Relaxed surfaces of Sc7Zr11B34HgBi (P3m1)

Miller indices refer to the conventional cell with roughly a = 3.2 Å, c = 67.2 Å. A slab's termination, or an adsorbate's site, needn't be the most stable one. Unless it was free, the lattice is the bulk crystal's, which may come from another functional.

A (10-11) slab (136 B, 4 Bi, 4 Hg, 28 Sc and 44 Zr atoms), relaxed in PBEsol with the first 103 atoms held:
216
Lattice="3.1537 0 0 1.5769 67.319 0 0 0 28.669" pbc="T T F"
Zr 3.154 5.732 11.835
B 1.577 28.495 11.848
B 3.154 49.5 11.79
B 3.154 52.963 11.93
Zr 3.154 9.229 11.977
B 1.577 31.964 11.989
Sc 3.154 12.726 12.119
B 1.577 35.471 12.131
B 3.154 56.469 12.073
B 3.154 59.991 12.215
Zr 3.154 16.22 12.261
B 1.577 38.981 12.274
Zr 3.154 19.711 12.402
B 1.577 42.445 12.414
Hg 3.154 64.018 12.379
Sc 3.154 23.213 12.544
Bi 3.154 67.042 12.502
B 1.577 45.953 12.557
B 1.577 3.93 12.673
Zr 3.154 26.699 12.686
B 1.577 49.462 12.699
B 1.577 7.449 12.816
Sc 3.154 30.187 12.828
B 1.577 52.927 12.84
B 1.577 10.955 12.958
Zr 3.154 33.69 12.97
B 1.577 56.433 12.982
B 1.577 14.42 13.099
Zr 3.154 37.18 13.112
B 1.577 59.96 13.125
B 1.577 17.929 13.241
Sc 3.154 40.675 13.253
B 1.577 21.436 13.383
Zr 3.154 44.172 13.396
B 1.577 24.904 13.524
Zr 3.154 47.661 13.537
B 3.154 3.882 13.582
B 3.154 7.41 13.725
B 1.577 28.421 13.667
Sc 3.154 51.155 13.679
B 1.577 31.89 13.808
Zr 3.154 54.652 13.821
B 3.154 10.917 13.867
B 3.154 14.382 14.008
B 1.577 35.397 13.95
Zr 3.154 58.147 13.963
B 1.577 38.907 14.093
Sc 3.154 61.559 14.101
B 3.154 17.893 14.151
B 1.577 42.371 14.234
B 3.154 21.4 14.293
Sc 1.577 2.209 14.425
B 3.154 24.867 14.434
B 1.577 45.879 14.376
B 1.577 49.389 14.518
Zr 1.577 5.621 14.564
B 3.154 28.384 14.577
Zr 1.577 9.119 14.706
B 3.154 31.853 14.718
B 1.577 52.853 14.659
Sc 1.577 12.615 14.848
B 1.577 56.358 14.801
B 3.154 35.36 14.86
B 1.577 59.88 14.944
Zr 1.577 16.109 14.989
B 3.154 38.87 15.002
Zr 1.577 19.6 15.131
B 3.154 42.334 15.143
Hg 1.577 63.907 15.108
Bi 1.577 66.932 15.231
Sc 1.577 23.102 15.273
B 3.154 45.842 15.286
B 3.154 3.819 15.402
Zr 1.577 26.588 15.415
B 3.154 49.352 15.428
B 3.154 7.338 15.544
Sc 1.577 30.077 15.557
B 3.154 52.816 15.569
B 3.154 10.844 15.687
Zr 1.577 33.579 15.699
B 3.154 56.322 15.711
B 3.154 14.309 15.827
Zr 1.577 37.069 15.84
B 3.154 59.849 15.854
B 3.154 17.819 15.97
Sc 1.577 40.564 15.982
B 3.154 21.325 16.112
Zr 1.577 44.062 16.124
B 1.577 3.771 16.311
B 3.154 24.794 16.253
Zr 1.577 47.55 16.266
B 3.154 28.311 16.396
Sc 1.577 51.045 16.408
B 1.577 7.299 16.454
B 3.154 31.779 16.537
Zr 1.577 54.541 16.55
B 1.577 10.806 16.596
B 1.577 14.272 16.737
B 3.154 35.287 16.679
Zr 1.577 58.036 16.692
B 3.154 38.796 16.822
Sc 1.577 61.448 16.83
B 1.577 17.782 16.88
B 1.577 11.157 7.873
B 1.577 18.075 8.101
B 3.154 11.125 8.347
B 1.577 21.707 8.291
B 3.154 18.037 8.619
B 1.577 28.622 8.593
B 3.154 21.694 8.795
B 1.577 35.556 8.812
B 1.577 39.171 8.998
B 3.154 28.598 9.077
Zr 1.577 9.238 9.27
B 3.154 35.515 9.333
Sc 1.577 12.882 9.441
B 1.577 49.593 9.431
B 3.154 39.16 9.504
Zr 1.577 16.259 9.574
Zr 1.577 19.81 9.664
B 1.577 60.08 9.85
Sc 1.577 23.41 9.881
B 3.154 49.563 9.925
Zr 1.577 26.768 10.012
Sc 1.577 30.35 10.15
B 3.154 7.651 10.175
B 3.154 11.05 10.223
B 3.154 3.973 10.297
Zr 1.577 33.743 10.285
B 3.154 14.515 10.439
Zr 1.577 37.283 10.377
B 3.154 60.05 10.357
B 3.154 18 10.496
Sc 1.577 40.873 10.58
B 3.154 21.586 10.662
B 1.577 3.963 10.802
Zr 1.577 44.271 10.758
Zr 1.577 47.733 10.841
B 3.154 25.019 10.87
B 3.154 28.541 10.948
B 1.577 7.523 10.968
Sc 1.577 51.315 10.988
B 1.577 11.007 11.123
B 3.154 31.997 11.137
B 3.154 35.477 11.216
Zr 1.577 54.745 11.18
B 1.577 14.486 11.305
Zr 1.577 58.226 11.26
B 1.577 17.978 11.399
B 3.154 39.053 11.372
Sc 1.577 61.719 11.392
B 1.577 21.529 11.561
B 3.154 42.521 11.552
Sc 3.154 2.234 11.741
B 1.577 24.981 11.738
B 3.154 45.959 11.673
B 1.577 21.249 16.979
B 3.154 42.239 16.968
B 3.154 45.792 17.128
Sc 3.154 2.084 17.211
B 1.577 24.746 17.154
B 3.154 49.277 17.216
Zr 3.154 5.499 17.25
B 1.577 28.272 17.253
Zr 3.154 8.98 17.414
B 1.577 31.736 17.441
B 3.154 52.725 17.391
Sc 3.154 12.442 17.536
B 1.577 35.282 17.562
B 3.154 56.275 17.556
Zr 3.154 16.031 17.689
B 1.577 38.719 17.685
B 3.154 59.787 17.678
Zr 3.154 19.499 17.771
Hg 3.154 63.792 17.832
B 1.577 42.184 17.867
Sc 3.154 22.932 17.954
B 1.577 45.768 18.031
Zr 3.154 26.514 18.097
B 1.577 49.242 18.081
B 1.577 3.761 18.155
Sc 3.154 29.917 18.237
B 1.577 7.238 18.319
B 1.577 52.672 18.29
Bi 3.154 66.822 18.311
Zr 3.154 33.508 18.395
Zr 3.154 36.967 18.479
B 1.577 56.257 18.459
B 1.577 14.199 18.604
B 1.577 59.791 18.553
Sc 3.154 40.365 18.661
Zr 3.154 43.956 18.861
B 3.154 3.694 19.024
B 1.577 24.681 19.025
Zr 3.154 47.504 18.951
B 3.154 7.057 19.09
B 3.154 14.17 19.097
Sc 3.154 50.854 19.073
B 1.577 31.671 19.306
Zr 3.154 54.442 19.288
Zr 3.154 57.992 19.386
B 3.154 24.656 19.511
Sc 3.154 61.364 19.557
B 1.577 42.079 19.735
B 3.154 31.641 19.797
Zr 1.577 5.47 19.942
B 1.577 45.731 19.908
Sc 1.577 2.134 20.042
B 3.154 42.069 20.241
B 1.577 52.564 20.161
B 1.577 56.218 20.334
B 3.154 45.687 20.426
B 3.154 52.553 20.667
Hg 1.577 63.839 20.66
B 3.154 56.175 20.853
Bi 1.577 67.056 21.368

A (01-12) slab (136 B, 4 Bi, 4 Hg, 28 Sc and 44 Zr atoms), relaxed in PBEsol with the first 98 atoms held:
216
Lattice="3.1537 0 0 0 67.485 0 0 0 28.4587" pbc="T T F"
B 1.577 43.041 11.814
B 0 7.983 11.921
Sc 0 30.776 11.897
B 0 53.57 11.873
B 1.577 18.512 11.98
B 1.577 39.585 12.095
Sc 1.577 62.291 12.078
B 0 4.473 12.206
Zr 0 27.297 12.18
B 0 50.114 12.153
B 1.577 15.01 12.264
B 1.577 36.084 12.379
B 0 46.614 12.438
Zr 1.577 58.888 12.354
Bi 0 0.277 12.547
B 1.577 11.553 12.545
Sc 0 23.819 12.462
Zr 1.577 55.402 12.637
Zr 0 20.326 12.746
B 1.577 32.585 12.663
B 0 43.114 12.722
B 1.577 8.055 12.829
Hg 0 64.745 12.792
B 1.577 29.125 12.944
Sc 1.577 51.914 12.921
Zr 0 16.843 13.028
B 0 39.659 13.002
B 1.577 4.535 13.115
B 0 60.727 13.118
B 1.577 25.617 13.229
Zr 1.577 48.428 13.204
Sc 0 13.358 13.311
B 0 36.158 13.287
B 0 57.215 13.404
B 1.577 22.157 13.51
Zr 1.577 44.948 13.486
Zr 0 9.87 13.595
B 0 32.659 13.571
B 0 53.717 13.688
B 1.577 18.659 13.794
Sc 1.577 41.459 13.77
Zr 0 6.381 13.878
B 0 29.199 13.852
B 0 50.262 13.968
B 1.577 60.808 14.025
B 1.577 15.158 14.079
B 0 25.691 14.137
Zr 1.577 37.972 14.053
Sc 0 2.977 14.155
Zr 1.577 34.492 14.335
B 0 46.761 14.252
B 1.577 57.289 14.311
B 1.577 11.702 14.359
B 0 22.231 14.418
B 0 43.262 14.537
B 1.577 8.204 14.643
Sc 1.577 30.997 14.619
B 1.577 53.791 14.595
B 0 18.733 14.702
B 0 39.806 14.817
Sc 0 62.513 14.8
B 1.577 4.694 14.928
Zr 1.577 27.518 14.902
B 1.577 50.336 14.876
B 0 15.231 14.986
B 0 36.305 15.102
Zr 0 59.109 15.076
Sc 1.577 24.04 15.184
B 1.577 46.835 15.16
Bi 1.577 0.498 15.269
B 0 11.774 15.267
B 0 32.806 15.386
B 1.577 43.335 15.444
Zr 0 55.623 15.36
Zr 1.577 20.547 15.468
Hg 1.577 64.966 15.514
B 0 8.276 15.551
Sc 0 52.135 15.643
B 0 29.346 15.667
B 1.577 39.88 15.725
B 0 4.756 15.837
Zr 1.577 17.064 15.751
B 1.577 60.948 15.84
Zr 0 48.649 15.926
Sc 1.577 13.579 16.034
B 0 25.838 15.952
B 1.577 36.379 16.009
B 1.577 57.436 16.126
B 0 22.378 16.233
Zr 0 45.169 16.209
Zr 1.577 10.091 16.317
B 1.577 32.88 16.293
B 1.577 53.939 16.41
B 0 18.88 16.517
Sc 0 41.68 16.492
Zr 1.577 6.602 16.6
B 1.577 29.42 16.574
B 1.577 50.483 16.69
B 1.577 28.721 7.885
B 1.577 21.755 8.442
B 0 28.758 8.366
B 0 21.784 8.931
B 0 49.906 8.875
Zr 1.577 34.067 8.981
B 0 46.305 9.131
Sc 1.577 30.632 9.221
B 1.577 11.363 9.267
B 1.577 49.961 9.378
B 1.577 7.801 9.507
Zr 1.577 27.044 9.514
B 0 35.683 9.744
B 0 39.424 9.728
B 1.577 46.326 9.654
B 1.577 4.217 9.842
B 0 11.413 9.774
Sc 1.577 23.655 9.787
B 0 7.842 10.043
B 0 32.413 10
Zr 0 55.223 9.988
Zr 1.577 20.067 10.057
B 0 28.921 10.23
B 1.577 39.453 10.222
Sc 0 51.793 10.236
B 0 4.254 10.352
Zr 1.577 16.626 10.397
B 1.577 35.873 10.53
Zr 0 48.205 10.477
Sc 1.577 13.236 10.632
B 0 25.402 10.57
B 1.577 56.855 10.742
B 1.577 60.525 10.713
B 0 21.941 10.789
Zr 0 44.681 10.808
Zr 1.577 9.681 10.877
B 1.577 32.47 10.863
B 1.577 53.541 11.008
B 0 18.409 11.103
B 1.577 28.975 11.127
Sc 0 41.304 11.097
Zr 1.577 6.142 11.154
B 1.577 50.082 11.249
B 0 60.564 11.238
Zr 0 37.688 11.307
B 0 14.986 11.398
B 1.577 25.469 11.439
Sc 1.577 2.668 11.485
B 1.577 46.511 11.528
B 0 57.034 11.546
B 0 11.529 11.644
B 1.577 22.001 11.687
Zr 0 34.253 11.674
Zr 0 38.21 16.715
B 0 61.068 16.737
B 0 15.353 16.808
Sc 1.577 3.2 16.937
B 1.577 25.902 16.851
B 1.577 47.005 16.979
B 0 57.543 17.031
B 0 11.881 17.073
B 1.577 22.447 17.082
Zr 0 34.776 17.082
Sc 0 31.155 17.291
B 1.577 43.49 17.267
B 0 54.008 17.314
B 0 8.426 17.366
B 1.577 18.981 17.425
B 1.577 39.993 17.526
Zr 0 27.769 17.578
B 0 50.516 17.556
Sc 1.577 62.771 17.554
B 0 4.955 17.682
B 1.577 15.403 17.707
Zr 1.577 59.384 17.748
B 1.577 11.928 17.948
Sc 0 24.2 17.862
B 1.577 36.588 17.858
B 0 47.09 17.856
Zr 0 20.817 18.14
Zr 1.577 55.912 18.112
B 1.577 8.494 18.247
B 1.577 33.009 18.165
B 0 43.545 18.164
Bi 0 0.769 18.336
Sc 1.577 52.279 18.314
Hg 0 65.192 18.278
B 0 40.055 18.39
Zr 0 17.285 18.478
B 1.577 5.022 18.559
B 0 36.782 18.645
Zr 1.577 48.878 18.561
B 0 61.165 18.576
Sc 0 13.687 18.712
B 1.577 26.063 18.72
B 0 33.035 18.659
Zr 1.577 45.423 18.896
B 0 57.734 18.884
Zr 0 10.285 18.965
B 0 26.096 19.205
Sc 1.577 41.829 19.172
B 0 54.135 19.183
Zr 0 6.867 19.258
B 1.577 19.17 19.298
Zr 1.577 38.395 19.407
B 1.577 61.269 19.444
B 1.577 15.521 19.572
Sc 0 3.57 19.74
B 1.577 54.158 19.675
B 1.577 57.93 19.664
B 0 19.191 19.819
B 0 43.703 20.023
B 0 15.572 20.073
Sc 0 62.95 20.277
Zr 0 59.547 20.439
B 1.577 43.737 20.512
Hg 1.577 65.532 21.081
Bi 1.577 1.362 21.349

A (01-11) slab (136 B, 4 Bi, 4 Hg, 28 Sc and 44 Zr atoms), relaxed in PBEsol with the first 94 atoms held:
216
Lattice="3.1537 0 0 -1.5769 67.319 0 0 0 28.2453" pbc="T T F"
B 0 11.361 11.79
B 1.577 32.333 11.849
Zr 0 55.095 11.836
B 0 7.855 11.932
B 1.577 28.865 11.99
Sc 0 51.599 11.978
B 0 4.336 12.075
B 1.577 25.348 12.133
Zr 0 48.104 12.12
Bi 0 0.13 12.246
B 1.577 21.88 12.274
Zr 0 44.616 12.262
B 1.577 18.373 12.416
Sc 0 41.118 12.404
Hg 1.577 64.424 12.368
Zr 0 37.623 12.545
B 1.577 60.397 12.532
B 1.577 14.863 12.558
B 1.577 11.397 12.699
Zr 0 34.133 12.687
B 1.577 56.876 12.675
B 1.577 7.89 12.842
Sc 0 30.631 12.829
B 1.577 53.37 12.817
B 1.577 4.362 12.985
Zr 0 27.142 12.971
B 1.577 49.906 12.958
Sc 0 23.656 13.113
B 1.577 46.396 13.1
B 1.577 42.888 13.243
Zr 0 20.154 13.255
Zr 0 16.663 13.397
B 1.577 39.424 13.383
B 0 60.44 13.441
Sc 0 13.169 13.538
B 1.577 35.915 13.526
B 0 56.913 13.584
Zr 0 9.673 13.68
B 1.577 32.407 13.668
B 0 53.407 13.727
Zr 0 6.175 13.822
B 1.577 28.939 13.809
B 0 49.943 13.868
Sc 0 2.763 13.961
B 1.577 25.422 13.952
B 0 46.433 14.01
B 1.577 21.953 14.093
B 1.577 18.447 14.235
B 0 42.925 14.152
B 0 39.461 14.293
Sc 1.577 62.113 14.285
B 1.577 14.937 14.378
B 0 35.951 14.436
Zr 1.577 58.701 14.423
B 1.577 11.472 14.518
B 0 32.444 14.578
Zr 1.577 55.206 14.565
B 1.577 7.966 14.661
B 0 28.975 14.719
Sc 1.577 51.71 14.707
B 1.577 4.447 14.804
Zr 1.577 48.215 14.849
B 0 25.458 14.862
Bi 1.577 0.241 14.974
B 0 21.99 15.003
Zr 1.577 44.726 14.99
B 0 18.484 15.145
Sc 1.577 41.229 15.132
Hg 0 64.535 15.097
B 0 14.973 15.287
Zr 1.577 37.734 15.274
B 0 60.508 15.261
B 0 11.508 15.428
Zr 1.577 34.244 15.416
B 0 56.986 15.404
B 0 53.481 15.546
B 0 8.001 15.571
Sc 1.577 30.741 15.558
B 0 4.473 15.714
Zr 1.577 27.253 15.7
B 0 50.017 15.687
Sc 1.577 23.767 15.842
B 0 46.507 15.829
Zr 1.577 20.265 15.984
B 0 42.999 15.972
Zr 1.577 16.774 16.125
B 0 39.535 16.112
B 1.577 60.551 16.17
Sc 1.577 13.28 16.267
B 0 36.025 16.255
B 1.577 57.024 16.313
Zr 1.577 9.784 16.409
B 0 32.518 16.397
B 1.577 53.518 16.456
B 1.577 49.704 7.875
B 1.577 39.225 8.304
B 0 49.718 8.365
B 1.577 28.736 8.731
B 0 39.235 8.795
B 1.577 21.752 9.013
B 0 28.751 9.218
Zr 1.577 55.006 9.172
Sc 1.577 51.557 9.287
B 1.577 11.331 9.414
Zr 1.577 47.957 9.424
B 1.577 7.76 9.509
B 0 21.763 9.505
Zr 1.577 44.495 9.618
B 1.577 4.174 9.702
Sc 1.577 41.071 9.718
Zr 1.577 37.473 9.85
B 0 11.356 9.921
B 0 7.782 10.047
Zr 1.577 34.008 10.045
B 0 56.604 9.99
Sc 1.577 30.58 10.144
B 0 53.297 10.13
B 0 4.19 10.213
B 0 49.803 10.229
B 0 60.345 10.16
Zr 1.577 27 10.292
Sc 1.577 23.597 10.428
B 0 46.251 10.397
Zr 1.577 20.006 10.561
B 0 42.818 10.556
B 0 39.317 10.655
B 1.577 60.342 10.664
Zr 1.577 16.55 10.759
B 0 35.767 10.822
B 1.577 56.758 10.797
Sc 1.577 13.145 10.859
Zr 1.577 9.582 10.953
B 0 32.334 10.98
B 1.577 53.33 11.001
Zr 1.577 6.043 11.091
B 0 28.838 11.088
B 1.577 49.823 11.129
Sc 1.577 2.561 11.282
B 0 25.316 11.276
B 1.577 46.302 11.276
B 0 21.849 11.369
B 1.577 42.839 11.431
B 0 18.305 11.536
B 1.577 39.341 11.555
Sc 0 62.074 11.606
B 0 14.869 11.691
B 1.577 35.817 11.702
Zr 0 58.538 11.657
B 0 29.045 16.505
B 1.577 50.051 16.536
Zr 1.577 6.304 16.553
B 0 25.54 16.683
B 1.577 46.577 16.742
Sc 1.577 2.878 16.753
B 0 22.07 16.796
B 1.577 43.004 16.877
B 0 18.583 16.986
B 1.577 39.567 16.961
B 0 15.025 17.114
Zr 0 58.849 17.106
Sc 0 62.242 17.052
B 0 11.543 17.237
B 1.577 36.092 17.167
B 1.577 32.519 17.301
Zr 0 55.375 17.327
B 0 8.084 17.393
B 1.577 29.077 17.373
Sc 0 51.752 17.378
Zr 0 48.379 17.529
B 0 4.605 17.564
B 1.577 25.562 17.582
B 1.577 22.103 17.661
Zr 0 44.848 17.723
Sc 0 41.259 17.81
B 1.577 18.631 17.886
Hg 1.577 64.635 17.862
B 1.577 15.039 18.014
Zr 0 37.895 17.955
B 1.577 60.594 18.008
Bi 0 0.387 18.05
B 1.577 11.555 18.113
Sc 0 30.764 18.225
Zr 0 34.362 18.15
B 1.577 57.157 18.175
B 1.577 8.117 18.277
B 1.577 53.563 18.331
B 1.577 4.637 18.443
Zr 0 27.405 18.372
Sc 0 23.821 18.517
B 1.577 46.692 18.621
Zr 0 20.441 18.665
B 1.577 43.05 18.748
B 0 53.567 18.826
Sc 0 13.283 18.947
Zr 0 16.891 18.863
B 0 60.662 18.88
B 1.577 36.208 19.047
B 0 57.321 18.962
Zr 0 9.876 19.065
B 0 46.694 19.144
Zr 0 6.45 19.219
B 1.577 32.558 19.171
B 0 43.082 19.255
B 1.577 25.654 19.45
Sc 0 3.137 19.565
B 0 36.211 19.569
B 0 32.586 19.675
B 1.577 18.746 19.761
Zr 1.577 58.903 19.804
Sc 1.577 62.314 19.773
B 1.577 15.082 19.882
B 0 25.668 19.934
B 0 18.747 20.281
B 0 15.112 20.384
Hg 0 64.858 20.682
Bi 1.577 0.859 21.077

A (01-18) slab (136 B, 4 Bi, 4 Hg, 28 Sc and 44 Zr atoms), relaxed in PBEsol with the first 112 atoms held:
216
Lattice="3.1537 0 0 0 70.7233 0 0 0 28.7706" pbc="T T F"
Sc 1.577 31.477 11.732
B 1.577 7.617 11.825
B 1.577 37.033 11.842
B 0 51.758 11.845
Sc 1.577 13.168 11.936
B 1.577 18.719 12.048
Zr 0 57.295 11.961
B 0 33.414 12.06
B 0 62.875 12.063
Zr 0 38.976 12.168
B 0 15.097 12.267
B 0 44.515 12.283
B 1.577 59.236 12.288
Zr 0 20.661 12.374
Sc 1.577 64.713 12.423
B 0 26.202 12.489
B 1.577 40.937 12.488
Sc 0 2.419 12.556
Zr 1.577 46.476 12.603
Hg 0 67.265 12.551
B 0 7.897 12.691
B 1.577 22.619 12.695
B 1.577 52.039 12.711
Zr 1.577 28.156 12.811
B 1.577 4.268 12.913
B 1.577 33.695 12.926
B 0 48.417 12.93
Zr 1.577 9.84 13.017
Sc 0 53.967 13.042
B 1.577 15.378 13.133
B 0 30.112 13.133
Zr 0 35.655 13.247
B 0 59.518 13.153
B 0 11.799 13.338
B 0 41.218 13.354
B 1.577 55.899 13.372
Zr 0 17.338 13.454
Zr 1.577 61.465 13.478
B 0 22.901 13.561
B 1.577 37.596 13.574
Sc 1.577 43.147 13.685
B 0 4.538 13.782
B 1.577 19.281 13.779
B 1.577 48.698 13.796
B 0 63.431 13.796
Sc 1.577 24.838 13.889
B 1.577 30.393 13.999
B 0 45.078 14.015
Zr 1.577 6.511 14.099
Zr 0 50.64 14.122
Bi 1.577 0.264 14.214
B 1.577 12.079 14.204
B 0 26.764 14.22
B 0 56.18 14.237
Sc 0 32.32 14.33
B 0 8.461 14.422
B 0 37.877 14.439
B 1.577 52.601 14.443
Sc 0 14.012 14.534
B 0 19.563 14.645
Zr 1.577 58.139 14.558
B 1.577 34.257 14.658
B 1.577 63.719 14.66
Zr 1.577 39.82 14.766
B 1.577 15.94 14.865
B 1.577 45.359 14.881
B 0 60.079 14.885
Zr 1.577 21.504 14.972
Sc 0 65.557 15.02
B 1.577 27.046 15.086
B 0 41.781 15.086
Hg 1.577 68.108 15.149
Sc 1.577 3.263 15.154
Zr 0 47.32 15.201
B 1.577 8.741 15.289
B 0 23.463 15.293
B 0 52.883 15.309
Zr 0 29 15.409
B 0 5.112 15.511
B 0 34.539 15.524
B 1.577 49.261 15.528
Zr 0 10.684 15.615
Sc 1.577 54.81 15.639
B 0 16.221 15.731
B 1.577 30.956 15.73
Zr 1.577 36.498 15.845
B 1.577 60.361 15.751
B 1.577 12.642 15.936
B 1.577 42.062 15.952
B 0 56.742 15.969
Zr 1.577 18.182 16.051
Zr 0 62.309 16.075
B 1.577 23.745 16.159
B 0 38.44 16.171
Sc 0 43.991 16.282
B 1.577 5.382 16.38
B 0 20.125 16.377
B 0 49.542 16.394
B 1.577 64.275 16.394
Sc 0 25.681 16.487
B 0 31.237 16.596
B 1.577 45.922 16.612
Zr 0 7.355 16.696
Zr 1.577 51.484 16.72
Bi 0 1.108 16.811
B 0 12.923 16.802
B 1.577 27.608 16.818
B 1.577 57.024 16.835
Sc 1.577 33.164 16.928
B 1.577 9.305 17.02
B 1.577 38.721 17.037
B 0 53.445 17.04
Zr 1.577 26.576 7.706
B 1.577 21.117 7.834
B 1.577 2.757 8.031
B 0 28.299 8.107
Zr 0 15.702 8.343
B 0 21.253 8.301
B 0 2.89 8.502
B 0 10.297 8.472
B 1.577 17.446 8.712
Sc 1.577 23.273 8.723
B 1.577 28.685 8.829
Zr 1.577 4.929 8.909
B 1.577 10.438 8.943
B 0 25.163 9.073
Sc 0 30.689 9.098
B 0 6.698 9.371
Sc 0 12.444 9.368
B 0 17.816 9.434
B 1.577 32.487 9.643
B 1.577 51.088 9.58
B 1.577 14.326 9.719
Zr 1.577 19.761 9.762
Sc 1.577 1.537 9.95
B 1.577 25.423 9.898
B 0 51.225 10.049
B 1.577 7.036 10.083
B 0 21.802 10.091
Zr 0 45.664 10.065
B 0 40.261 10.212
B 0 3.434 10.31
Zr 0 27.338 10.283
B 0 32.846 10.294
Zr 0 8.965 10.408
B 1.577 47.423 10.418
Sc 1.577 53.279 10.438
B 0 14.584 10.544
B 1.577 29.302 10.536
B 1.577 10.988 10.738
Zr 1.577 34.835 10.654
B 1.577 40.405 10.689
Zr 1.577 16.498 10.92
B 1.577 22.069 10.95
B 0 55.016 10.975
B 0 36.642 11.096
Sc 0 42.399 11.111
B 0 47.795 11.15
B 1.577 3.716 11.165
B 0 18.426 11.191
Bi 0 69.972 11.185
Sc 0 23.993 11.283
B 0 29.576 11.4
Zr 0 5.651 11.545
B 1.577 44.281 11.452
Zr 1.577 49.731 11.502
B 1.577 62.68 11.529
B 0 11.251 11.599
B 1.577 25.922 11.645
B 1.577 55.361 11.627
Sc 1.577 14.765 17.113
B 1.577 20.514 17.132
Zr 0 58.992 17.121
B 0 64.582 17.246
B 0 35.154 17.267
Zr 0 40.653 17.306
B 0 27.791 17.357
B 0 16.763 17.532
Zr 0 22.28 17.497
B 0 46.183 17.478
B 1.577 60.903 17.513
B 1.577 42.567 17.676
Sc 1.577 66.419 17.659
Sc 0 4.149 17.787
B 0 9.68 17.773
Zr 1.577 48.225 17.823
Hg 0 68.935 17.807
B 1.577 53.71 17.876
B 1.577 16.907 18.01
B 1.577 35.534 18.001
Zr 1.577 11.452 18.14
B 0 50.172 18.183
Sc 0 55.673 18.251
Zr 0 37.332 18.449
B 0 61.198 18.367
B 0 42.831 18.498
B 1.577 57.634 18.571
Zr 1.577 63.164 18.628
B 1.577 39.298 18.814
Sc 1.577 44.712 18.846
B 1.577 50.544 18.909
B 0 65.084 19.02
B 0 46.727 19.271
Zr 0 52.316 19.257
B 0 58.029 19.292
B 0 39.686 19.51
Bi 1.577 2.268 19.741
B 1.577 46.863 19.741
Zr 1.577 59.809 19.76
B 1.577 65.384 19.84
Zr 1.577 41.442 19.878
B 0 61.782 20.139
Sc 0 67.199 20.289
Hg 1.577 69.851 20.45
B 1.577 62.174 20.83
Zr 0 63.934 21.21
